Relaxed structures from a DFT study of these cases:
- Cu on Ti's site in TiSi (Pnma)
- Cu on Si's site in TiSi (Pnma)

They can include metastable forms and reference structures, such as a clean host or a free molecule. Learned potentials proposed many of the starting structures, and made any amorphous part.

A periodic cell (CuSi96Ti95), relaxed in r2SCAN:
192
Lattice="0 -10.8938 9.9812 0 10.8938 9.9812 -13.0156 0 -9.9812" pbc="T T T"
Si -12.732 -2.725 -6.768
Ti -10.925 -0.906 -6.839
Si -12.736 0.908 -6.768
Si -9.484 0.908 -5.694
Ti -11.868 -2.719 -4.357
Ti -11.868 4.534 -4.357
Si -10.047 -0.906 -4.264
Ti -11.868 0.908 -4.348
Si -10.047 2.722 -4.264
Si -6.794 -0.906 -3.216
Ti -8.616 -2.721 -3.139
Ti -8.624 0.908 -3.129
Ti -10.908 -4.534 -1.857
Ti -4.4 -0.908 -1.856
Ti -10.908 6.35 -1.857
Si -12.726 -6.354 -1.775
Si -12.732 -2.723 -1.777
Si -6.223 -2.726 -1.772
Ti -10.91 -0.906 -1.849
Si -12.732 0.908 -1.772
Si -6.222 0.908 -1.771
Ti -10.91 2.722 -1.849
Si -12.732 4.538 -1.777
Si -12.726 8.17 -1.775
Si -9.487 -6.356 -0.711
Si -9.476 -2.723 -0.723
Si -9.476 0.908 -0.717
Si -2.969 0.908 -0.723
Si -9.476 4.538 -0.723
Ti -7.657 -4.544 -0.638
Ti -7.654 -0.909 -0.64
Ti -7.654 2.724 -0.64
Ti -11.884 -9.986 0.641
Ti -11.869 -6.356 0.635
Ti -11.872 -2.721 0.637
Ti -5.361 -2.721 0.64
Ti -11.87 0.908 0.64
Ti -5.363 0.908 0.641
Ti -11.872 4.537 0.637
Ti -5.361 4.536 0.64
Ti -11.869 8.171 0.635
Si -10.01 -8.189 0.745
Si -10.053 -4.537 0.721
Si -10.047 -0.908 0.724
Si -3.538 -0.907 0.721
Si -10.047 2.724 0.724
Si -3.538 2.723 0.721
Si -10.053 6.352 0.721
Si -6.786 -4.536 1.772
Si -6.793 -0.907 1.775
Si -0.292 -0.911 1.773
Si -6.793 2.723 1.775
Si -6.786 6.352 1.772
Ti -8.612 -6.34 1.853
Ti -8.615 -2.724 1.854
Ti -2.111 -2.725 1.857
Ti -8.616 0.908 1.856
Ti -2.108 0.908 1.853
Ti -8.615 4.54 1.854
Ti -8.612 8.156 1.853
Ti -10.925 -8.172 3.142
Ti -10.909 -4.54 3.136
Ti -4.398 -4.536 3.136
Ti -10.907 -0.91 3.137
Ti -4.399 -0.909 3.136
Ti -10.907 2.725 3.137
Ti -4.399 2.724 3.136
Ti -10.909 6.356 3.136
Ti -4.398 6.352 3.136
Si -12.732 -6.353 3.213
Si -6.222 -6.359 3.202
Si -12.73 -2.725 3.215
Si -6.222 -2.723 3.219
Si -12.731 0.908 3.218
Si -6.222 0.908 3.22
Si -12.73 4.54 3.215
Si -6.222 4.539 3.219
Si -6.222 8.175 3.202
Si -9.476 -6.357 4.259
Si -2.969 -6.356 4.268
Ti -7.652 -4.546 4.349
Ti -1.146 -4.539 4.349
Si -9.475 -2.725 4.271
Si -2.969 -2.725 4.27
Ti -1.146 -0.91 4.35
Si -9.478 0.908 4.268
Si -2.968 0.908 4.269
Ti -1.146 2.726 4.35
Si -9.475 4.54 4.271
Si -2.969 4.54 4.27
Ti -7.652 6.362 4.349
Si -9.476 8.173 4.259
Ti -7.648 -8.163 4.358
Ti -7.653 -0.908 4.354
Ti -7.653 2.723 4.354
Ti -7.648 9.979 4.358
Ti -5.357 -9.986 5.634
Ti -5.369 -6.359 5.624
Ti -11.869 -2.726 5.629
Ti -5.362 -2.724 5.631
Ti -11.871 0.908 5.629
Ti -5.362 0.908 5.633
Ti -11.869 4.541 5.629
Ti -5.362 4.54 5.631
Ti -5.369 8.174 5.624
Si -3.539 -8.171 5.711
Si -10.045 -4.543 5.711
Si -3.542 -4.541 5.713
Si -10.049 -0.909 5.715
Si -3.539 -0.908 5.712
Si -10.049 2.725 5.715
Si -3.539 2.724 5.712
Si -10.045 6.358 5.711
Si -3.542 6.357 5.713
Si -6.794 -8.172 6.765
Ti -8.616 -6.357 6.842
Ti -2.108 -6.356 6.845
Si -6.795 -4.537 6.764
Si -0.285 -4.539 6.762
Ti -2.109 -2.724 6.844
Si -6.794 -0.907 6.767
Si -0.286 -0.907 6.763
Ti -8.619 0.908 6.839
Ti -2.108 0.908 6.845
Si -6.794 2.723 6.767
Si -0.286 2.722 6.763
Ti -2.109 4.54 6.844
Si -6.795 6.353 6.764
Si -0.285 6.354 6.762
Ti -2.108 8.172 6.845
Ti -8.62 -2.722 6.852
Ti -8.62 4.538 6.852
Ti -4.4 -8.17 8.125
Ti -4.4 -4.538 8.128
Ti -10.906 -0.901 8.135
Ti -4.397 -0.907 8.126
Ti -10.906 2.717 8.135
Ti -4.397 2.723 8.126
Ti -4.4 6.354 8.128
Si -6.223 -6.353 8.209
Si -6.224 -2.722 8.213
Si -12.726 0.908 8.21
Si -6.219 0.908 8.218
Si -6.224 4.537 8.213
Si -9.461 0.908 9.249
Ti -1.143 -8.172 9.34
Si -2.967 -6.355 9.26
Ti -7.657 -4.534 9.343
Ti -1.145 -4.54 9.338
Si -9.487 -2.722 9.27
Si -2.968 -2.724 9.259
Ti -7.657 -0.915 9.338
Ti -1.146 -0.908 9.34
Si -2.966 0.908 9.261
Ti -7.657 2.731 9.338
Ti -1.146 2.724 9.34
Si -2.968 4.54 9.259
Ti -1.145 6.355 9.338
Si -2.967 8.171 9.26
Ti -1.143 9.988 9.34
Ti -5.359 -2.722 10.626
Ti -5.345 0.908 10.619
Ti -5.359 4.538 10.626
Si -3.54 -4.538 10.703
Si -10.01 -0.889 10.726
Si -3.539 -0.909 10.703
Si -3.539 2.725 10.703
Si -3.54 6.354 10.703
Si -0.292 -8.167 11.754
Ti -2.111 -6.353 11.838
Si -0.285 -4.539 11.75
Ti -2.108 -2.723 11.837
Si -6.837 -0.884 11.77
Si -0.286 -0.907 11.755
Ti -2.115 0.908 11.837
Si -6.837 2.7 11.77
Si -0.286 2.723 11.755
Ti -2.108 4.539 11.837
Si -0.285 6.355 11.75
Cu -8.727 0.908 11.978
Ti -4.396 -0.906 13.112
Ti -4.396 2.721 13.112
Si -6.219 0.908 13.218
Si -2.969 -2.723 14.249
Si -2.963 0.908 14.25
Ti -1.146 -4.539 14.33
Ti -1.143 -0.91 14.332
Ti -1.143 2.726 14.332
Si -3.539 -0.908 15.693
Si -0.282 -0.907 16.746
Si -0.282 2.723 16.746
Ti -2.106 0.908 16.828

A periodic cell (CuSi95Ti96), relaxed in r2SCAN:
192
Lattice="0 -10.8938 9.9812 0 10.8938 9.9812 -13.0156 0 -9.9812" pbc="T T T"
Ti -10.912 -0.926 -6.862
Si -12.731 -2.725 -6.764
Si -12.695 0.908 -6.755
Cu -9.511 0.908 -5.677
Ti -11.862 -2.709 -4.35
Si -10.022 -0.864 -4.311
Ti -11.909 0.908 -4.328
Si -10.022 2.68 -4.311
Ti -11.862 4.525 -4.35
Si -6.794 -0.906 -3.216
Ti -8.618 -2.715 -3.139
Ti -8.608 0.908 -3.091
Ti -10.906 -4.535 -1.857
Ti -10.904 -0.906 -1.865
Ti -4.397 -0.908 -1.853
Ti -10.904 2.721 -1.865
Ti -10.906 6.35 -1.857
Si -12.729 -6.352 -1.775
Si -12.728 -2.721 -1.774
Si -6.222 -2.721 -1.773
Si -12.734 0.908 -1.769
Si -6.218 0.908 -1.77
Si -12.728 4.536 -1.774
Si -12.729 8.168 -1.775
Si -9.476 -6.354 -0.724
Si -9.477 -2.722 -0.723
Si -9.485 0.908 -0.711
Si -2.966 0.908 -0.721
Si -9.477 4.538 -0.723
Ti -7.652 -4.537 -0.641
Ti -7.654 -0.905 -0.639
Ti -7.654 2.72 -0.639
Ti -11.869 -9.986 0.638
Ti -11.871 -6.358 0.641
Ti -11.871 -2.726 0.641
Ti -5.362 -2.723 0.641
Ti -11.873 0.908 0.644
Ti -5.361 0.908 0.642
Ti -11.871 4.541 0.641
Ti -5.362 4.539 0.641
Ti -11.871 8.173 0.641
Si -10.042 -8.172 0.716
Si -10.046 -4.54 0.722
Si -10.05 -0.91 0.724
Si -3.539 -0.907 0.723
Si -10.05 2.726 0.724
Si -3.539 2.723 0.723
Si -10.046 6.356 0.722
Si -6.793 -4.54 1.775
Si -6.795 -0.908 1.774
Si -0.284 -0.903 1.778
Si -6.795 2.724 1.774
Si -6.793 6.356 1.775
Ti -8.616 -6.361 1.859
Ti -8.617 -2.727 1.856
Ti -2.109 -2.722 1.854
Ti -8.619 0.908 1.857
Ti -2.109 0.908 1.858
Ti -8.617 4.543 1.856
Ti -8.616 8.177 1.859
Ti -10.912 -8.153 3.119
Ti -10.908 -4.537 3.136
Ti -4.398 -4.537 3.135
Ti -10.909 -0.909 3.137
Ti -4.4 -0.908 3.136
Ti -10.909 2.724 3.137
Ti -4.4 2.724 3.136
Ti -10.908 6.352 3.136
Ti -4.398 6.353 3.135
Si -12.731 -6.354 3.218
Si -6.216 -6.355 3.22
Si -12.732 -2.724 3.217
Si -6.222 -2.724 3.217
Si -12.731 0.908 3.218
Si -6.223 0.908 3.217
Si -12.732 4.539 3.217
Si -6.222 4.539 3.217
Si -6.216 8.17 3.22
Si -9.479 -6.36 4.273
Si -2.969 -6.356 4.268
Ti -1.147 -4.54 4.349
Si -9.476 -2.723 4.269
Si -2.967 -2.722 4.27
Ti -1.146 -0.902 4.348
Si -9.476 0.908 4.268
Si -2.97 0.908 4.271
Ti -1.146 2.717 4.348
Si -9.476 4.539 4.269
Si -2.967 4.538 4.27
Si -9.479 8.175 4.273
Ti -7.64 -8.157 4.35
Ti -7.654 -4.54 4.351
Ti -7.653 -0.909 4.351
Ti -7.653 2.724 4.351
Ti -7.654 6.355 4.351
Ti -7.64 9.972 4.35
Ti -5.363 -9.986 5.632
Ti -5.359 -6.355 5.633
Ti -11.87 -2.726 5.629
Ti -5.362 -2.724 5.631
Ti -11.87 0.908 5.63
Ti -5.363 0.908 5.63
Ti -11.87 4.542 5.629
Ti -5.362 4.54 5.631
Ti -5.359 8.171 5.633
Si -3.538 -8.171 5.713
Si -10.046 -4.542 5.711
Si -3.54 -4.54 5.711
Si -10.047 -0.909 5.712
Si -3.54 -0.908 5.714
Si -10.047 2.724 5.712
Si -3.54 2.724 5.714
Si -10.046 6.357 5.711
Si -3.54 6.355 5.711
Si -6.794 -8.172 6.765
Ti -8.618 -6.363 6.842
Ti -2.106 -6.353 6.845
Si -6.794 -4.541 6.764
Si -0.283 -4.534 6.761
Ti -8.615 -2.725 6.843
Ti -2.11 -2.725 6.846
Si -6.793 -0.908 6.764
Si -0.294 -0.909 6.767
Ti -8.615 0.908 6.841
Si -6.793 2.724 6.764
Si -0.294 2.724 6.767
Ti -8.615 4.541 6.843
Ti -2.11 4.541 6.846
Si -6.794 6.357 6.764
Si -0.283 6.35 6.761
Ti -2.106 8.169 6.845
Ti -2.115 0.908 6.851
Ti -4.397 -8.17 8.128
Ti -4.399 -4.54 8.126
Ti -10.907 -0.91 8.123
Ti -4.399 -0.908 8.127
Ti -10.907 2.725 8.123
Ti -4.399 2.724 8.127
Ti -4.399 6.356 8.126
Si -6.222 -6.357 8.208
Si -6.223 -2.725 8.207
Si -12.728 0.908 8.208
Si -6.221 0.908 8.208
Si -6.223 4.541 8.207
Ti -1.144 -8.17 9.342
Si -2.967 -6.355 9.259
Ti -7.652 -4.541 9.341
Ti -1.145 -4.538 9.34
Si -9.476 -2.724 9.257
Si -2.969 -2.725 9.26
Ti -7.652 -0.907 9.34
Ti -1.149 -0.91 9.345
Si -9.474 0.908 9.25
Si -2.97 0.908 9.263
Ti -7.652 2.723 9.34
Ti -1.149 2.725 9.345
Si -2.969 4.54 9.26
Ti -1.145 6.354 9.34
Si -2.967 8.171 9.259
Ti -1.144 9.985 9.342
Ti -5.362 -2.726 10.62
Ti -5.358 0.908 10.622
Ti -5.362 4.542 10.62
Si -3.539 -4.541 10.703
Si -10.042 -0.906 10.697
Si -3.54 -0.909 10.704
Si -3.54 2.725 10.704
Si -3.539 6.356 10.703
Si -0.284 -8.175 11.759
Ti -2.109 -6.356 11.835
Si -0.286 -4.541 11.754
Ti -2.108 -2.725 11.836
Si -6.79 -0.908 11.755
Si -0.286 -0.908 11.755
Ti -8.611 0.908 11.823
Ti -2.11 0.908 11.837
Si -6.79 2.723 11.755
Si -0.286 2.724 11.755
Ti -2.108 4.541 11.836
Si -0.286 6.356 11.754
Ti -4.398 -0.902 13.116
Ti -4.398 2.718 13.116
Si -6.244 0.908 13.209
Si -2.969 -2.722 14.249
Ti -1.147 -4.539 14.33
Ti -1.145 -0.908 14.333
Si -2.969 0.908 14.251
Ti -1.145 2.723 14.333
Si -3.538 -0.907 15.694
Si -0.284 -0.909 16.745
Si -0.284 2.724 16.745
Ti -2.107 0.908 16.827
